Relaxed structures from a DFT study of the reaction N-H* + Hf(NMe2)4 → N-Hf(NMe2)3* + HNMe2 (first ligand exchange) on GaN(10-10), with one NH2 on each top Ga and one H on each top N

They can include metastable forms and reference structures, such as a clean host or a free molecule. Learned potentials proposed many of the starting structures, and made any amorphous part.

A slab (Ga48H36N60), relaxed in r2SCAN+rVV10 with the first 72 atoms held:
144
Lattice="10.8451 0 0 -4.9375 9.0948 0 0 0 32.5" pbc="T T F"
H 2.153 0.94 6
H 4.947 2.454 6.001
H 7.739 3.969 6
H -0.313 5.485 6.001
H 2.476 7.003 6
H 5.271 8.517 6.001
H 4.32 0.944 6.148
H 7.113 2.458 6.148
H -0.94 3.975 6.149
H 1.854 5.49 6.149
H 4.644 7.007 6.148
H -3.407 8.523 6.148
N 1.445 0.383 6.471
N 4.237 1.899 6.471
N 7.03 3.414 6.471
N -1.023 4.93 6.472
N 1.769 6.446 6.472
N 4.561 7.962 6.471
H 8.385 1.216 7.479
H 0.332 2.733 7.479
H 3.125 4.248 7.479
H 5.918 5.764 7.479
H -2.135 7.279 7.479
H 0.656 8.796 7.479
Ga 1.394 0.711 8.309
Ga 4.186 2.227 8.309
Ga 6.979 3.743 8.309
Ga -1.074 5.258 8.309
Ga 1.718 6.775 8.31
Ga 4.51 8.29 8.309
N 8.537 0.934 8.448
N 0.484 2.45 8.448
N 3.276 3.966 8.448
N 6.068 5.481 8.448
N -1.985 6.997 8.448
N 0.807 8.513 8.448
Ga 6.809 0.778 9.312
N 3.084 0.95 9.274
Ga -1.244 2.294 9.312
N 5.876 2.466 9.274
Ga 1.548 3.81 9.312
N 8.668 3.982 9.274
Ga 4.341 5.326 9.312
N 0.615 5.498 9.275
Ga -3.712 6.841 9.312
N 3.407 7.013 9.274
Ga -0.92 8.357 9.312
N 6.199 8.529 9.274
N 7.122 0.198 11.128
Ga 2.79 1.514 11.105
N -0.93 1.714 11.127
Ga 5.582 3.03 11.106
N 1.862 3.23 11.127
Ga 8.374 4.546 11.106
N 4.654 4.745 11.127
Ga 0.321 6.062 11.106
N -3.399 6.261 11.127
Ga 3.113 7.577 11.106
N -0.607 7.777 11.128
Ga 5.905 9.093 11.105
Ga 5.421 0.001 12.048
N 1.697 0.198 12.031
Ga 8.213 1.517 12.048
N 4.489 1.714 12.031
Ga 0.16 3.033 12.048
N 7.282 3.229 12.032
Ga 2.952 4.549 12.048
N -0.771 4.745 12.032
Ga 5.745 6.064 12.048
N 2.021 6.261 12.031
Ga -2.309 7.58 12.048
N 4.813 7.777 12.031
Ga 1.395 0.76 13.863
N 8.516 0.955 13.876
Ga 4.187 2.276 13.863
N 0.463 2.471 13.876
Ga 6.98 3.791 13.863
N 3.255 3.986 13.876
Ga -1.074 5.307 13.863
N 6.048 5.502 13.876
Ga 1.718 6.822 13.863
N -2.005 7.018 13.876
Ga 4.51 8.338 13.863
N 0.787 8.534 13.876
Ga 6.816 0.756 14.799
N 3.097 0.956 14.784
Ga 9.608 2.272 14.799
N 5.889 2.472 14.785
Ga 1.555 3.788 14.799
N -2.164 3.987 14.786
Ga 4.347 5.304 14.798
N 0.628 5.503 14.786
Ga 7.14 6.82 14.798
N 3.419 7.019 14.785
Ga -0.913 8.335 14.798
N -4.633 8.534 14.784
Ga -0.01 0.019 16.602
N 7.112 0.195 16.626
Ga 2.784 1.535 16.602
N 9.904 1.711 16.627
Ga 5.577 3.05 16.603
N 1.852 3.227 16.627
Ga -2.477 4.564 16.605
N 4.644 4.742 16.626
Ga 0.314 6.08 16.605
N 7.437 6.257 16.625
Ga 3.105 7.596 16.603
N -0.617 7.773 16.626
N 1.717 0.175 17.479
N 4.51 1.691 17.481
N 7.302 3.205 17.485
N -0.751 4.721 17.486
N 2.04 6.237 17.484
N 4.832 7.754 17.48
Ga 8.218 1.477 17.591
Ga 0.166 2.993 17.591
Ga 2.959 4.51 17.589
Ga 5.75 6.027 17.586
Ga -2.304 7.543 17.586
Ga 0.488 9.057 17.587
H 1.54 0.544 18.419
H 4.333 2.061 18.421
H 7.122 3.578 18.424
H -0.932 5.093 18.424
H 1.86 6.607 18.423
H 4.654 8.122 18.42
N 8.533 0.811 19.329
N 0.481 2.329 19.329
N 3.27 3.852 19.329
N 6.054 5.38 19.331
N -2.001 6.894 19.331
N 0.794 8.404 19.33
H 7.816 0.131 19.578
H -0.234 1.648 19.579
H 2.558 3.168 19.58
H 5.344 4.695 19.582
H -2.713 6.21 19.582
H 0.082 7.72 19.581
H 5.713 0.019 20.055
H 8.517 1.518 20.056
H 0.465 3.037 20.056
H 3.254 4.559 20.056
H 6.031 6.093 20.053
H -2.023 7.607 20.052

A slab (C8Ga48H60HfN64), relaxed in r2SCAN+rVV10 with the first 72 atoms held:
181
Lattice="10.8451 0 0 -4.9375 9.0948 0 0 0 32.5" pbc="T T F"
H 2.153 0.94 6
H 4.947 2.454 6.001
H 7.739 3.969 6
H -0.313 5.485 6.001
H 2.476 7.003 6
H 5.271 8.517 6.001
H 4.32 0.944 6.148
H 7.113 2.458 6.148
H -0.94 3.975 6.149
H 1.854 5.49 6.149
H 4.644 7.007 6.148
H -3.407 8.523 6.148
N 1.445 0.383 6.471
N 4.237 1.899 6.471
N 7.03 3.414 6.471
N -1.023 4.93 6.472
N 1.769 6.446 6.472
N 4.561 7.962 6.471
H 8.385 1.216 7.479
H 0.332 2.733 7.479
H 3.125 4.248 7.479
H 5.918 5.764 7.479
H -2.135 7.279 7.479
H 0.656 8.796 7.479
Ga 1.394 0.711 8.309
Ga 4.186 2.227 8.309
Ga 6.979 3.743 8.309
Ga -1.074 5.258 8.309
Ga 1.718 6.775 8.31
Ga 4.51 8.29 8.309
N 8.537 0.934 8.448
N 0.484 2.45 8.448
N 3.276 3.966 8.448
N 6.068 5.481 8.448
N -1.985 6.997 8.448
N 0.807 8.513 8.448
Ga 6.809 0.778 9.312
N 3.084 0.95 9.274
Ga -1.244 2.294 9.312
N 5.876 2.466 9.274
Ga 1.548 3.81 9.312
N 8.668 3.982 9.274
Ga 4.341 5.326 9.312
N 0.615 5.498 9.275
Ga -3.712 6.841 9.312
N 3.407 7.013 9.274
Ga -0.92 8.357 9.312
N 6.199 8.529 9.274
N 7.122 0.198 11.128
Ga 2.79 1.514 11.105
N -0.93 1.714 11.127
Ga 5.582 3.03 11.106
N 1.862 3.23 11.127
Ga 8.374 4.546 11.106
N 4.654 4.745 11.127
Ga 0.321 6.062 11.106
N -3.399 6.261 11.127
Ga 3.113 7.577 11.106
N -0.607 7.777 11.128
Ga 5.905 9.093 11.105
Ga 5.421 0.001 12.048
N 1.697 0.198 12.031
Ga 8.213 1.517 12.048
N 4.489 1.714 12.031
Ga 0.16 3.033 12.048
N 7.282 3.229 12.032
Ga 2.952 4.549 12.048
N -0.771 4.745 12.032
Ga 5.745 6.064 12.048
N 2.021 6.261 12.031
Ga -2.309 7.58 12.048
N 4.813 7.777 12.031
Ga 1.395 0.759 13.864
N 8.516 0.956 13.876
Ga 4.184 2.275 13.862
N 0.465 2.47 13.878
Ga 6.978 3.791 13.864
N 3.254 3.987 13.879
Ga -1.074 5.308 13.861
N 6.047 5.502 13.878
Ga 1.717 6.82 13.865
N -2.003 7.02 13.875
Ga 4.509 8.339 13.86
N 0.79 8.534 13.877
Ga 6.816 0.758 14.799
N 3.097 0.956 14.786
Ga 9.609 2.273 14.797
N 5.886 2.47 14.784
Ga 1.554 3.786 14.806
N -2.163 3.987 14.779
Ga 4.346 5.304 14.8
N 0.625 5.5 14.784
Ga -3.703 6.822 14.794
N 3.422 7.021 14.783
Ga -0.91 8.337 14.801
N 6.208 8.534 14.782
Ga -0.008 0.022 16.598
N 7.119 0.21 16.632
Ga 2.789 1.529 16.607
N 9.904 1.716 16.628
Ga 5.568 3.038 16.602
N 1.861 3.224 16.639
Ga -2.468 4.566 16.596
N 4.645 4.733 16.631
Ga 0.308 6.079 16.603
N -3.396 6.257 16.616
Ga 3.101 7.604 16.598
N -0.612 7.777 16.625
N 1.716 0.166 17.465
N 4.51 1.681 17.495
N 7.295 3.214 17.466
N -0.749 4.706 17.491
N 2.034 6.246 17.453
N 4.842 7.735 17.473
Ga 8.216 1.509 17.576
Ga 0.184 2.985 17.609
Ga 2.955 4.532 17.585
Ga 5.77 6.009 17.572
Ga -2.297 7.546 17.584
Ga 0.5 9.045 17.611
H 1.472 0.508 18.401
H 4.312 2.043 18.434
H 7.14 3.594 18.405
H -0.929 5.084 18.428
H 1.854 6.626 18.392
H 4.675 8.035 18.434
N 0.498 2.206 19.293
N 6.155 5.351 19.297
N -1.96 6.937 19.33
N 0.898 8.325 19.297
N 8.484 0.985 19.405
N 3.188 4.003 19.383
H 8.045 0.064 19.475
H 9.492 0.827 19.475
H 1.447 2.318 19.633
H 5.539 4.598 19.585
H -2.662 6.26 19.622
H 0.162 7.69 19.599
H 2.283 3.96 19.845
H 3.698 4.707 19.908
H 6.125 6.034 20.046
H -1.948 7.665 20.037
H -0.124 2.441 20.07
H 1.079 8.969 20.069
H 6.265 2.553 20.169
H 8.334 3.817 20.311
H 3.842 6.909 20.324
H 6.173 8.168 20.412
H 4.732 1.739 20.529
H -0.915 4.56 20.536
C 5.64 2.17 20.982
C -1.75 4.063 21.058
C 3.77 7.213 21.387
C 5.889 8.339 21.47
H 5.298 3.032 21.581
H 2.703 7.306 21.611
H -2.185 4.825 21.727
N 4.465 8.444 21.659
H 0.486 0.167 21.776
N 6.364 1.195 21.764
N -1.311 2.886 21.773
Hf 8.432 1.14 21.942
H 4.167 6.372 21.983
H 0.656 3.575 22.142
H 6.326 7.512 22.057
H -0.26 9.093 22.211
C 5.478 0.56 22.722
C -0.236 3.218 22.686
H 0.054 2.348 23.279
H 4.985 1.294 23.378
H -0.523 4.018 23.386
H 1.092 8.959 23.356
N 8.504 0.996 23.982
H 7.568 2.881 24.055
H 4.483 8.243 24.289
C 7.94 2.102 24.73
C 4.06 9.064 24.867
H 7.097 1.784 25.362
H 8.684 2.57 25.393
H 9.778 0.354 25.544
H 3.261 8.658 25.509

A slab (C8Ga48H60HfN64), relaxed in r2SCAN+rVV10 with the first 72 atoms held:
181
Lattice="10.8451 0 0 -4.9375 9.0948 0 0 0 32.5" pbc="T T F"
H 2.153 0.94 6
H 4.947 2.454 6.001
H 7.739 3.969 6
H -0.313 5.485 6.001
H 2.476 7.003 6
H 5.271 8.517 6.001
H 4.32 0.944 6.148
H 7.113 2.458 6.148
H -0.94 3.975 6.149
H 1.854 5.49 6.149
H 4.644 7.007 6.148
H -3.407 8.523 6.148
N 1.445 0.383 6.471
N 4.237 1.899 6.471
N 7.03 3.414 6.471
N -1.023 4.93 6.472
N 1.769 6.446 6.472
N 4.561 7.962 6.471
H 8.385 1.216 7.479
H 0.332 2.733 7.479
H 3.125 4.248 7.479
H 5.918 5.764 7.479
H -2.135 7.279 7.479
H 0.656 8.796 7.479
Ga 1.394 0.711 8.309
Ga 4.186 2.227 8.309
Ga 6.979 3.743 8.309
Ga -1.074 5.258 8.309
Ga 1.718 6.775 8.31
Ga 4.51 8.29 8.309
N 8.537 0.934 8.448
N 0.484 2.45 8.448
N 3.276 3.966 8.448
N 6.068 5.481 8.448
N -1.985 6.997 8.448
N 0.807 8.513 8.448
Ga 6.809 0.778 9.312
N 3.084 0.95 9.274
Ga -1.244 2.294 9.312
N 5.876 2.466 9.274
Ga 1.548 3.81 9.312
N 8.668 3.982 9.274
Ga 4.341 5.326 9.312
N 0.615 5.498 9.275
Ga -3.712 6.841 9.312
N 3.407 7.013 9.274
Ga -0.92 8.357 9.312
N 6.199 8.529 9.274
N 7.122 0.198 11.128
Ga 2.79 1.514 11.105
N -0.93 1.714 11.127
Ga 5.582 3.03 11.106
N 1.862 3.23 11.127
Ga 8.374 4.546 11.106
N 4.654 4.745 11.127
Ga 0.321 6.062 11.106
N -3.399 6.261 11.127
Ga 3.113 7.577 11.106
N -0.607 7.777 11.128
Ga 5.905 9.093 11.105
Ga 5.421 0.001 12.048
N 1.697 0.198 12.031
Ga 8.213 1.517 12.048
N 4.489 1.714 12.031
Ga 0.16 3.033 12.048
N 7.282 3.229 12.032
Ga 2.952 4.549 12.048
N -0.771 4.745 12.032
Ga 5.745 6.064 12.048
N 2.021 6.261 12.031
Ga -2.309 7.58 12.048
N 4.813 7.777 12.031
Ga 1.395 0.759 13.867
N 8.516 0.956 13.878
Ga 4.184 2.275 13.86
N 0.462 2.468 13.88
Ga 6.979 3.79 13.862
N 3.254 3.987 13.874
Ga -1.071 5.309 13.86
N 6.048 5.503 13.876
Ga 1.72 6.822 13.865
N -2.005 7.019 13.875
Ga 4.509 8.34 13.864
N 0.787 8.532 13.875
Ga 6.813 0.753 14.798
N 3.097 0.956 14.787
Ga 9.609 2.27 14.803
N 5.885 2.468 14.776
Ga 1.556 3.788 14.801
N -2.159 3.986 14.775
Ga 4.345 5.306 14.796
N 0.629 5.502 14.783
Ga 7.139 6.824 14.796
N 3.422 7.024 14.79
Ga -0.912 8.335 14.801
N 6.207 8.537 14.792
Ga 0.001 0.01 16.617
N 7.119 0.198 16.628
Ga 2.79 1.528 16.609
N 9.904 1.701 16.646
Ga 5.565 3.052 16.588
N 1.857 3.221 16.626
Ga -2.47 4.582 16.585
N 4.635 4.743 16.619
Ga 0.317 6.083 16.603
N 7.439 6.269 16.621
Ga 3.107 7.596 16.612
N -0.615 7.775 16.624
N 7.293 3.233 17.434
N 1.723 0.174 17.489
N 4.521 1.685 17.49
N -0.749 4.717 17.475
N 2.043 6.234 17.479
N 4.836 7.747 17.511
Ga 8.205 1.527 17.553
Ga 0.178 2.995 17.595
Ga 2.952 4.514 17.59
Ga 5.764 6.003 17.586
Ga -2.3 7.547 17.593
Ga 0.497 9.043 17.607
H 1.52 0.564 18.42
H 4.353 2.053 18.431
H 7.105 3.627 18.366
H -0.925 5.078 18.419
H 1.838 6.626 18.41
H 4.684 8.049 18.476
N 0.493 2.276 19.305
N 3.278 3.879 19.336
N 6.093 5.223 19.27
N -1.975 6.887 19.326
N 0.803 8.277 19.295
N 8.068 1.151 19.441
H 7.877 0.147 19.479
H 5.302 4.627 19.52
H 0.043 7.644 19.543
H 7.139 1.546 19.6
H 2.668 3.103 19.577
H -2.642 6.163 19.579
H -0.362 1.863 19.675
H 0.726 2.982 19.996
H 6.208 5.871 20.041
H 3.166 4.568 20.073
H -2.026 7.585 20.061
H 6.324 8.023 20.136
H 0.974 8.879 20.098
H 3.918 6.722 20.175
H 8.322 3.705 20.386
H -0.932 4.442 20.619
H 4.791 1.729 20.786
H 6.179 2.831 20.87
C -1.778 3.965 21.143
C 3.879 7.139 21.197
C 6.016 8.264 21.17
N 4.591 8.387 21.326
H 0.608 0.11 21.426
C 5.602 2.095 21.441
H 2.818 7.272 21.439
H -2.221 4.748 21.783
H 6.438 7.476 21.82
N 6.435 1.024 21.943
Hf 8.521 0.991 21.91
N -1.359 2.811 21.901
H 4.28 6.36 21.87
H -0.079 8.723 22.213
H 5.11 2.653 22.255
H 0.605 3.516 22.267
C 5.661 0.131 22.782
C -0.29 3.164 22.811
H 1.361 8.453 23.216
H -0.001 2.307 23.42
H -0.583 3.98 23.49
H 5.176 0.666 23.612
H 4.955 7.895 23.846
N 8.786 0.571 23.899
H 7.688 2.312 24.342
C 4.528 8.587 24.572
C 8.208 1.496 24.854
H 3.847 8.019 25.226
H 5.344 8.954 25.215
H 7.48 1.001 25.515
H 8.976 1.949 25.501

A slab (C8Ga48H60HfN64), relaxed in r2SCAN+rVV10 with the first 72 atoms held:
181
Lattice="10.8451 0 0 -4.9375 9.0948 0 0 0 32.5" pbc="T T F"
H 2.153 0.94 6
H 4.947 2.454 6.001
H 7.739 3.969 6
H -0.313 5.485 6.001
H 2.476 7.003 6
H 5.271 8.517 6.001
H 4.32 0.944 6.148
H 7.113 2.458 6.148
H -0.94 3.975 6.149
H 1.854 5.49 6.149
H 4.644 7.007 6.148
H -3.407 8.523 6.148
N 1.445 0.383 6.471
N 4.237 1.899 6.471
N 7.03 3.414 6.471
N -1.023 4.93 6.472
N 1.769 6.446 6.472
N 4.561 7.962 6.471
H 8.385 1.216 7.479
H 0.332 2.733 7.479
H 3.125 4.248 7.479
H 5.918 5.764 7.479
H -2.135 7.279 7.479
H 0.656 8.796 7.479
Ga 1.394 0.711 8.309
Ga 4.186 2.227 8.309
Ga 6.979 3.743 8.309
Ga -1.074 5.258 8.309
Ga 1.718 6.775 8.31
Ga 4.51 8.29 8.309
N 8.537 0.934 8.448
N 0.484 2.45 8.448
N 3.276 3.966 8.448
N 6.068 5.481 8.448
N -1.985 6.997 8.448
N 0.807 8.513 8.448
Ga 6.809 0.778 9.312
N 3.084 0.95 9.274
Ga -1.244 2.294 9.312
N 5.876 2.466 9.274
Ga 1.548 3.81 9.312
N 8.668 3.982 9.274
Ga 4.341 5.326 9.312
N 0.615 5.498 9.275
Ga -3.712 6.841 9.312
N 3.407 7.013 9.274
Ga -0.92 8.357 9.312
N 6.199 8.529 9.274
N 7.122 0.198 11.128
Ga 2.79 1.514 11.105
N -0.93 1.714 11.127
Ga 5.582 3.03 11.106
N 1.862 3.23 11.127
Ga 8.374 4.546 11.106
N 4.654 4.745 11.127
Ga 0.321 6.062 11.106
N -3.399 6.261 11.127
Ga 3.113 7.577 11.106
N -0.607 7.777 11.128
Ga 5.905 9.093 11.105
Ga 5.421 0.001 12.048
N 1.697 0.198 12.031
Ga 8.213 1.517 12.048
N 4.489 1.714 12.031
Ga 0.16 3.033 12.048
N 7.282 3.229 12.032
Ga 2.952 4.549 12.048
N -0.771 4.745 12.032
Ga 5.745 6.064 12.048
N 2.021 6.261 12.031
Ga -2.309 7.58 12.048
N 4.813 7.777 12.031
Ga 1.396 0.758 13.862
N 8.515 0.955 13.872
Ga 4.188 2.278 13.86
N 0.467 2.473 13.875
Ga 6.978 3.791 13.865
N 3.259 3.99 13.879
Ga -1.074 5.31 13.865
N 6.048 5.501 13.879
Ga 1.718 6.82 13.867
N -2.007 7.018 13.881
Ga 4.506 8.335 13.861
N 0.785 8.53 13.873
Ga 6.812 0.754 14.792
N 3.103 0.956 14.775
Ga 9.608 2.276 14.788
N 5.888 2.474 14.786
Ga 1.557 3.794 14.798
N -2.165 3.992 14.789
Ga 4.351 5.305 14.81
N 0.623 5.506 14.797
Ga 7.137 6.815 14.801
N 3.419 7.015 14.787
Ga -0.911 8.334 14.802
N 6.21 8.529 14.772
Ga 10.817 0.022 16.582
N 7.102 0.182 16.609
Ga 2.788 1.551 16.586
N 9.897 1.717 16.607
Ga 5.568 3.047 16.607
N 1.86 3.242 16.622
Ga -2.466 4.558 16.61
N 4.661 4.752 16.647
Ga 0.32 6.074 16.623
N 7.446 6.249 16.642
Ga 3.111 7.592 16.609
N -0.621 7.763 16.639
N 1.697 0.209 17.417
N 4.51 1.681 17.481
N 7.298 3.2 17.474
N -0.745 4.705 17.507
N 2.047 6.232 17.498
N 4.84 7.75 17.477
Ga 8.216 1.462 17.563
Ga 0.183 2.965 17.588
Ga 2.97 4.506 17.608
Ga 5.772 6.045 17.607
Ga -2.34 7.595 17.555
Ga 0.488 9.054 17.591
H 1.531 0.546 18.372
H 4.317 2.064 18.416
H 7.165 3.486 18.443
H 1.888 6.609 18.439
H 4.667 8.153 18.411
H -0.93 4.991 18.471
N 8.532 0.707 19.238
N 0.542 2.246 19.293
N 3.313 3.788 19.312
N 0.86 8.41 19.328
N -2.307 7.329 19.417
H 7.81 0.035 19.49
H -0.147 1.534 19.533
N 5.934 5.645 19.491
H 2.581 3.134 19.584
H 5.692 4.665 19.639
H 0.227 7.681 19.638
H 8.925 3.328 19.74
H -1.969 6.387 19.67
H 5.116 6.139 19.846
H -1.67 7.995 19.842
H 8.643 1.33 20.025
H 5.788 0.017 20.061
H 0.512 2.915 20.055
H 3.396 4.457 20.069
H 7.346 3.477 20.556
H -0.048 4.975 20.571
C 8.422 3.664 20.665
H 2.256 0.491 20.762
H 3.337 7.324 20.787
N -2.158 5.036 20.973
C -0.778 5.201 21.38
Hf 7.206 6.619 21.411
H 8.773 2.968 21.453
H 4.117 5.899 21.539
N 5.334 7.627 21.511
H 3.841 0.476 21.577
C 4.033 6.992 21.58
C 2.755 0.317 21.72
H 9.289 0.398 21.683
H -0.591 6.23 21.701
H 0.201 0.471 21.855
C 5.228 8.962 22.077
H -0.501 4.541 22.223
N -2.479 8.105 22.26
H 2.42 1.119 22.397
H 3.526 7.208 22.533
H 8.281 4.097 23.085
N 6.775 5.569 23.147
H 5.107 8.944 23.175
C -1.929 7.998 23.599
H -0.839 8.164 23.598
C 7.497 4.459 23.74
H 5.288 6.918 23.802
H 6.823 3.62 23.976
H -2.12 7.011 24.019
C 5.821 6.035 24.141
H -2.362 8.749 24.278
H 5.084 5.257 24.393
H 7.964 4.754 24.695
H 6.333 6.294 25.082

A slab (C8Ga48H60HfN64), relaxed in r2SCAN+rVV10 with the first 72 atoms held:
181
Lattice="10.8451 0 0 -4.9375 9.0948 0 0 0 32.5" pbc="T T F"
H 2.153 0.94 6
H 4.947 2.454 6.001
H 7.739 3.969 6
H -0.313 5.485 6.001
H 2.476 7.002 6
H 5.27 8.517 6.001
H 4.32 0.944 6.148
H 7.113 2.458 6.148
H -0.94 3.975 6.149
H 1.854 5.49 6.149
H 4.644 7.007 6.148
H -3.407 8.523 6.148
N 1.445 0.383 6.471
N 4.237 1.899 6.471
N 7.03 3.414 6.471
N -1.023 4.93 6.472
N 1.769 6.446 6.472
N 4.561 7.962 6.471
H 8.385 1.216 7.479
H 0.332 2.733 7.479
H 3.125 4.248 7.479
H 5.918 5.764 7.479
H -2.136 7.279 7.479
H 0.656 8.796 7.479
Ga 1.394 0.711 8.309
Ga 4.186 2.227 8.309
Ga 6.978 3.742 8.309
Ga -1.074 5.258 8.31
Ga 1.718 6.775 8.31
Ga 4.51 8.29 8.309
N 8.537 0.934 8.448
N 0.484 2.45 8.448
N 3.276 3.966 8.448
N 6.068 5.481 8.448
N -1.985 6.997 8.448
N 0.807 8.513 8.448
Ga 6.809 0.778 9.312
N 3.084 0.95 9.274
Ga -1.244 2.294 9.312
N 5.876 2.466 9.274
Ga 1.548 3.81 9.312
N 8.668 3.982 9.274
Ga 4.341 5.326 9.312
N 0.615 5.498 9.275
Ga -3.712 6.842 9.312
N 3.407 7.013 9.274
Ga -0.92 8.357 9.312
N 6.199 8.529 9.274
N 7.122 0.198 11.128
Ga 2.79 1.514 11.105
N -0.93 1.714 11.127
Ga 5.582 3.03 11.106
N 1.862 3.23 11.127
Ga 8.374 4.546 11.106
N 4.654 4.746 11.127
Ga 0.321 6.062 11.106
N -3.399 6.261 11.127
Ga 3.113 7.577 11.106
N -0.607 7.777 11.128
Ga 5.905 9.093 11.105
Ga 5.421 0.001 12.048
N 1.697 0.198 12.031
Ga 8.213 1.517 12.047
N 4.49 1.714 12.031
Ga 0.16 3.033 12.048
N 7.282 3.229 12.032
Ga 2.952 4.549 12.048
N -0.771 4.745 12.031
Ga 5.744 6.064 12.048
N 2.021 6.261 12.031
Ga -2.309 7.58 12.048
N 4.813 7.777 12.031
Ga 1.394 0.76 13.864
N 8.517 0.955 13.876
Ga 4.186 2.275 13.863
N 0.464 2.471 13.877
Ga 6.978 3.79 13.864
N 3.256 3.986 13.877
Ga -1.074 5.307 13.862
N 6.047 5.501 13.876
Ga 1.718 6.822 13.863
N -2.007 7.017 13.875
Ga 4.51 8.339 13.863
N 0.787 8.533 13.877
Ga 6.817 0.757 14.798
N 3.096 0.956 14.786
Ga 9.609 2.273 14.799
N 5.888 2.471 14.786
Ga 1.556 3.787 14.8
N -2.165 3.987 14.783
Ga 4.347 5.303 14.799
N 0.628 5.502 14.783
Ga 7.138 6.82 14.798
N 3.421 7.018 14.785
Ga -0.915 8.335 14.796
N -4.634 8.535 14.786
Ga -0.01 0.019 16.605
N 7.118 0.193 16.626
Ga 2.786 1.534 16.606
N 9.905 1.712 16.626
Ga 5.573 3.048 16.606
N 1.854 3.227 16.629
Ga -2.478 4.568 16.601
N 4.642 4.742 16.628
Ga 0.311 6.078 16.6
N 7.434 6.259 16.624
Ga 3.111 7.596 16.603
N -0.62 7.77 16.622
N 1.716 0.177 17.482
N 4.515 1.679 17.488
N 7.299 3.21 17.477
N -0.752 4.718 17.48
N 2.038 6.239 17.479
N 4.833 7.752 17.487
Ga 8.217 1.485 17.585
Ga 0.167 2.993 17.593
Ga 2.957 4.512 17.59
Ga 5.751 6.024 17.591
Ga -2.308 7.546 17.585
Ga 0.498 9.045 17.581
H 1.54 0.544 18.424
H 4.332 2.055 18.425
H 7.127 3.575 18.42
H -0.94 5.098 18.415
H 1.855 6.608 18.417
H 4.649 8.124 18.425
N 8.529 0.873 19.336
N 0.486 2.331 19.333
N 3.272 3.852 19.327
N 6.069 5.359 19.33
N -2.017 6.869 19.314
N 0.784 8.373 19.334
H 0.059 7.679 19.52
H 7.804 0.225 19.642
H -0.227 1.647 19.582
H 2.54 3.199 19.603
H 5.366 4.664 19.574
H -2.75 6.211 19.576
H 5.551 0.019 20.019
H 8.545 1.612 20.032
H 0.462 3.04 20.059
H 3.325 4.553 20.058
H 6.029 6.064 20.059
H -1.94 7.546 20.065
H 5.747 2.41 20.49
H 3.083 6.923 20.48
H 3.479 1.155 20.58
H -0.39 5.226 20.606
H 1.295 5.741 20.73
H 4.574 7.831 20.707
C 3.782 7.285 21.241
C 0.409 5.484 21.318
C 3.719 1 21.645
C 5.821 2.16 21.562
H 4.249 6.411 21.728
H 6.882 2.099 21.82
N 5.146 0.921 21.886
H 0.65 4.578 21.902
H 3.221 0.079 21.966
H 5.389 3.012 22.111
H 3.259 1.835 22.195
H -2.049 6.078 22.224
N 0.009 6.58 22.172
N 3.115 8.149 22.19
H 9.673 0.389 22.441
Hf 1.097 8.281 22.519
C -1.199 6.254 22.903
C 4.083 8.824 23.035
H -1.075 5.341 23.507
H -1.471 7.064 23.584
H 4.737 8.108 23.558
H 8.519 0.336 23.793
N 0.932 8.549 24.52
H 4.995 1.347 24.639
H 1.795 6.642 24.75
C 5.353 0.555 25.299
C 1.41 7.467 25.359
H 4.518 0.24 25.943
H 6.123 0.981 25.961
H 0.61 7.06 25.996
H 2.225 7.793 26.023
